Relaxed point defects in CaSnB2O6 (R-3)

Each is one defect in a periodic cell, named by the atoms that it adds and removes. Nearby atoms may have rearranged, and its site needn't be the most stable one. Unless it was free, the lattice is the bulk crystal's, which may come from another functional.

F in place of one O atom (B16Ca8FO47Sn8, charge +1), loosely relaxed in r2SCAN:
80
Lattice="-4.8671 -8.4301 0 -9.7342 0 0 -4.8671 -2.81 -10.7396" pbc="T T T"
O -8.622 -9.79 -9.383
B -16.978 -9.874 -9.31
O -13.519 -9.691 -9.257
O -16.242 -8.717 -9.303
O -6.223 -5.488 -9.256
O -13.791 -4.492 -9.258
O -8.937 -4.515 -9.27
O -11.514 -2.676 -9.304
O -6.702 -2.628 -9.261
B -12.153 -9.814 -9.204
O -11.365 -8.671 -9.203
O -14.009 -6.866 -9.219
O -9.127 -6.888 -9.234
B -14.588 -5.615 -9.206
O -11.095 -5.561 -9.168
B -9.723 -5.638 -9.194
Sn -9.623 -8.545 -8.181
Sn -14.631 -8.447 -8.069
Sn -12.153 -4.18 -8.07
Sn -7.297 -4.198 -8.061
O -15.192 -9.997 -6.86
O -10.313 -9.951 -6.871
O -8.142 -8.133 -6.858
B -7.321 -7.014 -6.891
O -13.23 -2.891 -6.887
O -8.367 -2.933 -6.851
B -9.737 -2.813 -6.888
B -4.867 -2.785 -6.894
O -12.97 -8.147 -6.817
O -15.689 -7.164 -6.849
F -10.869 -7.13 -6.768
B -12.317 -6.991 -6.836
O -7.887 -5.763 -6.84
O -12.754 -5.739 -6.808
O -10.526 -3.944 -6.837
O -5.666 -3.9 -6.832
Ca -7.295 -9.824 -5.353
Ca -4.916 -5.592 -5.338
Ca -9.677 -5.544 -5.3
Ca -7.299 -1.446 -5.345
O -11.095 -8.28 -3.954
B -14.587 -8.415 -3.872
B -9.725 -8.416 -3.879
O -6.224 -8.292 -3.905
O -13.794 -7.29 -3.924
O -8.925 -7.292 -3.912
O -11.577 -5.456 -3.924
O -6.725 -5.455 -3.886
B -12.159 -4.207 -3.875
O -8.651 -4.062 -3.887
O -3.795 -4.075 -3.915
O -11.359 -3.085 -3.909
O -6.488 -3.083 -3.889
O -9.148 -1.239 -3.906
O -4.286 -1.238 -3.9
B -7.283 -4.201 -3.839
Sn -12.159 -7.013 -2.702
Sn -7.283 -7.019 -2.682
Sn -9.725 -2.799 -2.686
Sn -4.852 -2.805 -2.68
O -12.736 -8.575 -1.495
O -7.857 -8.58 -1.482
O -10.515 -6.748 -1.489
O -5.645 -6.738 -1.465
O -13.217 -5.723 -1.493
O -8.351 -5.746 -1.463
B -9.723 -5.622 -1.514
B -4.854 -5.61 -1.511
O -10.294 -4.369 -1.472
O -5.436 -4.36 -1.458
O -8.087 -2.514 -1.464
O -3.22 -2.521 -1.474
O -10.793 -1.539 -1.483
O -5.916 -1.521 -1.468
B -7.286 -1.393 -1.514
B -2.425 -1.403 -1.523
Ca -9.745 -0.05 -0.056
Ca -9.677 -8.429 -0.031
Ca -12.148 -4.194 -0.036
Ca -7.303 -4.204 -0.004

F in place of one O atom (B16Ca8FO47Sn8, charge -1), loosely relaxed in r2SCAN:
80
Lattice="-4.8671 -8.4301 0 -9.7342 0 0 -4.8671 -2.81 -10.7396" pbc="T T T"
Ca -14.629 -11.192 -10.732
Ca -9.766 -11.122 -10.702
O -11.372 -8.904 -9.783
O -9.141 -6.735 -9.686
B -12.181 -9.902 -9.405
B -9.721 -5.564 -9.373
O -16.226 -8.716 -9.287
O -14.005 -6.884 -9.314
B -14.596 -5.633 -9.269
O -6.233 -5.524 -9.3
O -13.809 -4.501 -9.319
O -6.748 -2.731 -9.271
B -17.049 -9.823 -9.215
O -13.554 -9.764 -9.246
O -8.664 -9.688 -9.247
O -11.108 -5.506 -9.229
O -8.999 -4.393 -9.234
O -11.59 -2.644 -9.248
Sn -14.589 -8.447 -8.09
Sn -9.823 -8.289 -8.104
Sn -7.314 -4.255 -8.072
Sn -12.186 -4.215 -8.082
O -12.915 -8.195 -6.89
O -15.556 -7.094 -6.884
B -7.213 -7.074 -6.879
O -12.834 -5.779 -6.887
O -7.869 -5.842 -6.893
O -5.668 -3.998 -6.887
B -9.74 -2.843 -6.862
O -15.154 -10.009 -6.844
O -7.92 -8.21 -6.8
O -10.566 -3.953 -6.813
O -13.24 -3.009 -6.832
O -8.378 -3.021 -6.773
B -4.889 -2.848 -6.826
B -12.352 -7.002 -6.66
O -10.291 -10.063 -6.642
F -11.19 -7.064 -5.889
Ca -4.911 -5.54 -5.363
Ca -7.28 -1.439 -5.364
Ca -2.47 -1.446 -5.406
Ca -9.583 -5.514 -5.32
O -6.22 -8.269 -3.969
O -13.757 -7.278 -3.987
O -6.785 -5.459 -3.973
B -14.583 -8.387 -3.911
O -8.977 -7.297 -3.89
O -11.519 -5.429 -3.854
B -7.28 -4.179 -3.86
O -3.758 -4.075 -3.893
O -8.642 -4 -3.878
O -11.341 -3.058 -3.889
O -6.447 -3.092 -3.904
O -9.134 -1.203 -3.89
B -9.724 -8.452 -3.798
B -12.12 -4.194 -3.843
O -4.218 -1.238 -3.827
O -11.092 -8.418 -3.739
Sn -12.145 -7.013 -2.693
Sn -7.298 -7.029 -2.72
Sn -4.828 -2.8 -2.658
Sn -9.724 -2.74 -2.664
O -5.581 -6.79 -1.652
B -4.851 -5.631 -1.598
O -5.476 -4.411 -1.59
O -7.879 -8.554 -1.46
O -10.511 -6.692 -1.46
O -13.214 -5.725 -1.507
O -8.333 -5.714 -1.527
B -9.699 -5.581 -1.532
O -10.262 -4.326 -1.488
O -8.071 -2.497 -1.482
O -3.182 -2.511 -1.466
O -10.78 -1.463 -1.459
B -7.275 -1.38 -1.475
B -2.419 -1.37 -1.492
O -12.707 -8.554 -1.425
O -5.906 -1.553 -1.399
Ca -12.097 -4.241 -0.042
Ca -7.241 -4.194 -0.019

F in place of one O atom (B16Ca8FO47Sn8, atomic moments summing to 0.8 μB), loosely relaxed in r2SCAN:
80
Lattice="-4.8671 -8.4301 0 -9.7342 0 0 -4.8671 -2.81 -10.7396" pbc="T T T"
O -11.373 -8.784 -9.498
O -9.102 -6.821 -9.465
B -17.003 -9.865 -9.272
B -12.175 -9.87 -9.314
O -8.633 -9.757 -9.335
O -16.226 -8.73 -9.303
O -14.013 -6.884 -9.283
B -9.715 -5.618 -9.265
O -6.227 -5.504 -9.288
O -13.79 -4.508 -9.298
O -8.984 -4.451 -9.251
O -11.544 -2.678 -9.275
O -6.737 -2.697 -9.298
O -13.548 -9.746 -9.242
B -14.591 -5.631 -9.247
O -11.095 -5.582 -9.133
Sn -9.697 -8.447 -8.171
Sn -14.61 -8.44 -8.079
Sn -12.174 -4.199 -8.063
Sn -7.312 -4.233 -8.077
O -12.938 -8.155 -6.856
O -15.617 -7.123 -6.867
B -7.264 -7.051 -6.887
O -7.882 -5.811 -6.873
O -5.669 -3.957 -6.867
O -13.245 -2.934 -6.865
B -9.741 -2.827 -6.865
B -4.889 -2.817 -6.88
O -15.161 -9.995 -6.842
O -10.338 -10.014 -6.809
O -8.012 -8.189 -6.833
O -12.862 -5.736 -6.839
O -10.56 -3.939 -6.803
O -8.374 -2.99 -6.801
B -12.353 -6.963 -6.709
F -11.024 -7.029 -6.258
Ca -12.172 -1.419 -5.383
Ca -7.289 -1.437 -5.365
Ca -4.936 -5.56 -5.344
Ca -9.602 -5.495 -5.292
O -13.779 -7.279 -3.957
B -14.587 -8.397 -3.893
O -11.097 -8.345 -3.855
O -6.224 -8.274 -3.934
O -8.952 -7.288 -3.895
O -6.763 -5.453 -3.918
O -11.546 -5.446 -3.902
B -12.136 -4.203 -3.865
O -3.773 -4.075 -3.904
O -8.638 -4.012 -3.865
O -11.346 -3.074 -3.896
O -6.454 -3.083 -3.904
O -9.142 -1.217 -3.9
O -4.253 -1.235 -3.873
B -9.725 -8.429 -3.844
B -7.275 -4.179 -3.839
Sn -12.152 -7.011 -2.7
Sn -7.292 -7.029 -2.694
Sn -9.727 -2.754 -2.666
Sn -4.832 -2.797 -2.67
B -4.852 -5.618 -1.554
O -12.717 -8.562 -1.471
O -7.876 -8.571 -1.475
O -5.618 -6.761 -1.546
O -10.512 -6.717 -1.48
O -13.214 -5.722 -1.509
O -8.339 -5.735 -1.484
B -9.708 -5.6 -1.523
O -5.455 -4.381 -1.527
O -10.273 -4.345 -1.491
O -8.079 -2.502 -1.474
O -3.201 -2.52 -1.464
O -10.79 -1.496 -1.469
B -7.278 -1.384 -1.5
B -2.426 -1.387 -1.504
O -5.909 -1.539 -1.436
Ca -9.72 -8.407 -0.012
Ca -4.872 -8.42 -0.018
Ca -12.107 -4.228 -0.041
Ca -7.275 -4.189 -0.01
